Relaxed surfaces of Y6NbO12 (R-3)

Miller indices refer to the conventional cell with roughly a = 9.9 Å, c = 9.4 Å. A slab's termination, or an adsorbate's site, needn't be the most stable one. Unless it was free, the lattice is the bulk crystal's, which may come from another functional.

A (21-31) slab (4 Nb, 48 O and 24 Y atoms, net moment 4 μB), relaxed in r2SCAN:
76
Lattice="6.4433 0 0 2.9462 13.1753 0 0 0 26.5167" pbc="T T F"
O 6.301 7.585 7.731
O 3.049 9.324 7.755
O 3.062 5.812 7.999
O 6.228 11.571 7.967
O 0.426 0.148 8.246
O 2.88 1.653 8.282
Y 7.169 9.429 8.425
Y 4.573 0.141 8.653
Y 4.329 7.437 8.743
Y 3.89 3.943 8.796
Y 7.51 6.043 8.824
Y 4.055 11.192 8.804
Nb 1.097 1.865 8.976
O 5.553 2.282 9.074
O 1.527 3.748 9.1
O 5.426 5.535 9.36
O 8.234 11.206 9.423
O 5.236 9.43 9.567
O 8.239 8.031 9.77
O 4.183 0.144 10.744
O 1.213 1.575 10.799
O 3.96 3.896 10.948
O 4.057 11.58 10.941
O 1.36 5.751 11.203
O 3.908 7.239 11.204
Y 5.131 2.005 11.537
Y 5.468 5.581 11.593
Nb 2.046 7.597 11.742
Y 8.382 11.601 11.747
Y 4.945 9.551 11.773
Y 1.991 3.591 11.855
Y 5.2 13.114 12.091
O 6.522 7.912 12.164
O 2.633 9.428 12.208
O 6.298 3.593 12.48
O 6.366 11.235 12.473
O 3.256 1.843 12.732
O 6.179 0.366 12.842
O 2.229 7.207 13.675
O 5.151 5.73 13.785
O 2.11 3.98 14.037
O 4.988 9.513 14.043
O 8.721 11.32 14.309
Y 6.153 7.634 14.426
O 4.832 12.837 14.353
Y 6.417 3.982 14.662
Y 6.409 11.197 14.744
Y 2.972 9.147 14.769
Nb 9.308 13.151 14.775
Y 2.939 1.992 14.924
Y 3.277 5.568 14.98
O 4.499 0.334 15.313
O 0.604 1.823 15.313
O 4.448 3.677 15.569
O 7.297 9.168 15.576
O 7.195 5.998 15.718
O 4.225 7.429 15.773
O 3.115 12.717 16.747
O 6.118 11.318 16.95
O 3.12 9.542 17.094
O 2.981 2.038 17.157
O 6.881 3.825 17.416
O 2.855 5.291 17.443
Nb 7.31 5.708 17.54
Y 0.897 1.53 17.693
Y 4.517 3.63 17.721
Y 7.299 9.557 17.713
Y 4.078 0.136 17.773
Y 3.834 7.432 17.863
Y 4.185 11.319 18.092
O 5.527 5.92 18.235
O 7.981 7.425 18.27
O 5.345 1.761 18.517
O 5.126 9.178 18.549
O 8.305 11.424 18.761
O 5.053 13.163 18.786

A (0001) slab (4 Nb, 48 O and 24 Y atoms, net moment 3.9 μB), relaxed in r2SCAN:
76
Lattice="9.782 0 0 4.891 8.4714 0 0 0 26.6697" pbc="T T F"
O 1.728 0.409 7.74
O 8.564 1.292 7.74
O 4.381 6.77 7.74
O 11.045 4.128 8.085
O 7.834 5.313 8.085
O 10.466 7.501 8.085
Nb 0 0 8.507
Y 9.012 3.431 8.59
Y 12.087 6.089 8.59
Y 8.247 7.423 8.59
Y 6.476 0.951 8.915
Y 2.477 2.388 8.915
Y 5.72 5.133 8.915
O 4.18 0.975 9.196
O 6.848 3.132 9.196
O 3.646 4.364 9.196
O 10.291 1.677 9.726
O 6.089 7.192 9.726
O 12.966 8.073 9.726
O 9.174 4.039 10.744
O 11.479 5.926 10.744
O 8.693 6.979 10.744
O 6.158 1.237 11.112
O 2.883 2.52 11.112
O 5.632 4.715 11.112
Y 4.09 0.64 11.624
Y 7.183 3.222 11.624
Y 3.4 4.609 11.624
Nb 9.782 5.648 11.803
Y 10.577 2.165 11.956
Y 6.369 6.701 11.956
Y 12.401 8.077 11.956
O 2.018 0.3 12.404
O 8.513 1.598 12.404
O 4.142 6.574 12.404
O 10.903 4.356 12.825
O 8.103 5.323 12.825
O 10.341 7.264 12.825
O 4.332 1.207 13.845
O 6.57 3.148 13.845
O 3.77 4.116 13.845
O 10.531 1.898 14.266
O 6.16 6.873 14.266
O 12.655 8.172 14.266
Y 2.272 0.394 14.714
Y 8.304 1.771 14.714
Y 4.096 6.306 14.714
Nb 4.891 2.824 14.866
Y 11.273 3.862 15.046
Y 7.49 5.249 15.046
Y 10.583 7.831 15.046
O 9.041 3.757 15.558
O 11.79 5.951 15.558
O 8.515 7.235 15.558
O 5.98 1.493 15.926
O 3.194 2.546 15.926
O 5.499 4.433 15.926
O 1.707 0.398 16.944
O 8.584 1.279 16.944
O 4.382 6.794 16.944
O 11.027 4.107 17.474
O 7.825 5.339 17.474
O 10.493 7.496 17.474
Y 8.953 3.339 17.755
Y 12.196 6.084 17.755
Y 8.197 7.52 17.755
Y 6.426 1.049 18.079
Y 2.586 2.382 18.079
Y 5.661 5.041 18.079
Nb 0 0 18.162
O 4.207 0.97 18.584
O 6.838 3.158 18.584
O 3.628 4.343 18.584
O 10.292 1.701 18.93
O 6.109 7.179 18.93
O 12.945 8.063 18.93

A (10-10) slab (4 Nb, 48 O and 24 Y atoms, net moment 4 μB), relaxed in r2SCAN:
76
Lattice="9.3049 0 0 0 9.782 0 0 0 26.3517" pbc="T T F"
O 0.501 1.102 7.545
O 6.809 3.58 7.848
O 8.28 5.481 7.769
Y 8.889 3.107 7.927
O 3.684 5.493 8.021
Y 6.081 5.604 8.502
O 5.45 7.657 8.604
O 1.068 8.184 8.557
Y 3.265 7.623 8.671
Nb 0.162 0.061 9.065
O 3.854 2.041 9.222
O 8.191 1.641 9.448
Y 6.014 2.389 9.553
O 0.634 4.034 9.56
Y 2.939 3.963 9.619
Y 0.073 6.393 9.771
O 2.466 6.15 10.075
O 8.261 8.647 10.094
O 5.12 4.385 10.195
O 7.22 6.002 10.432
O 1.144 0.613 10.537
O 3.702 8.563 10.558
Y 6.038 8.306 10.656
O 5.623 0.728 10.857
Y 3.383 0.886 11.075
Y 0.144 2.664 11.397
O 2.426 2.906 11.49
O 7.208 3.231 11.477
Nb 6.193 4.939 11.87
O 0.569 6.843 11.901
O 5.156 6.598 12.087
Y 2.923 7.184 12.146
Y 9.098 8.904 12.428
O 6.872 8.954 12.674
Y 6.451 1.402 12.803
O 8.75 1.221 12.941
O 2.026 9.158 12.979
O 5.124 3.82 13.067
O 4.181 1.071 13.285
O 0.555 3.67 13.411
O 7.279 5.515 13.373
Y 2.854 3.489 13.549
O 2.433 5.718 13.678
Y 0.206 5.769 13.924
Y 6.382 7.489 14.206
O 4.149 8.075 14.265
O 8.736 7.83 14.451
Nb 3.112 9.734 14.481
O 2.096 1.66 14.875
O 6.878 1.985 14.862
Y 9.161 2.227 14.955
Y 5.922 4.005 15.276
O 3.681 4.163 15.494
Y 3.267 6.367 15.696
O 8.161 4.278 15.815
O 5.603 6.11 15.793
O 2.085 8.671 15.92
O 4.184 0.506 16.157
O 1.043 6.026 16.257
O 6.839 8.523 16.277
Y 9.231 8.28 16.581
Y 6.366 0.928 16.733
O 8.671 0.857 16.792
Y 3.291 2.502 16.799
O 1.114 3.25 16.904
O 5.451 2.85 17.13
Nb 9.143 4.83 17.287
O 3.855 7.016 17.748
Y 6.039 7.05 17.681
O 8.237 6.489 17.794
Y 3.224 9.069 17.849
O 5.621 9.18 18.331
Y 0.416 1.784 18.425
O 2.496 1.311 18.504
O 1.024 9.192 18.583
O 8.804 3.789 18.807

A (01-12) slab (3 Nb, 36 O and 18 Y atoms, net moment 3 μB), relaxed in r2SCAN:
57
Lattice="6.4433 0 0 0 9.782 0 0 0 28.4644" pbc="T T F"
O 3.841 3.632 7.698
Y 3.746 5.548 8.583
O 1.567 6.084 8.73
Y 2.929 2.454 9.208
O 0.811 3.17 9.198
O 3.97 7.611 9.188
Y 1.988 8.164 9.9
O 5.433 5.41 10.033
O 6.341 9.191 10.032
O 1.975 0.651 10.116
Nb 0.861 4.919 10.12
O 2.866 4.386 10.328
Y 6.44 1.627 10.644
O 4.314 1.975 10.889
Y 5.203 7.508 11.154
O 1.099 6.579 11.271
O 0.272 3.751 11.717
O 3.227 8.524 11.697
Y 4.436 4.086 12.028
Y 2.946 0.789 12.428
O 4.195 6.168 12.612
O 0.656 1.133 12.698
O 3.015 2.85 13.249
Y 2.237 7.177 13.234
O 6.214 8.139 13.152
Y 0.976 3.419 13.916
O 4.517 0.56 14.087
Nb 0 0 14.232
O 5.3 4.136 14.155
O 1.143 5.646 14.31
O 1.927 9.222 14.377
Y 5.467 6.363 14.548
Y 4.206 2.605 15.23
O 3.428 6.932 15.216
O 0.229 1.643 15.312
O 5.787 8.649 15.766
O 2.248 3.614 15.853
Y 3.497 8.993 16.037
Y 2.007 5.696 16.436
O 6.171 6.031 16.747
O 3.216 1.258 16.767
O 5.344 3.203 17.193
Y 1.24 2.274 17.31
O 2.129 7.807 17.576
Y 0.003 8.155 17.82
O 3.577 5.396 18.136
Nb 5.582 4.863 18.344
O 4.468 9.131 18.349
O 0.102 0.591 18.433
O 1.01 4.372 18.431
Y 4.456 1.618 18.564
O 2.473 2.171 19.276
O 5.633 6.612 19.266
Y 3.514 7.328 19.256
O 4.876 3.698 19.734
Y 2.697 4.234 19.881
O 2.602 6.15 20.766
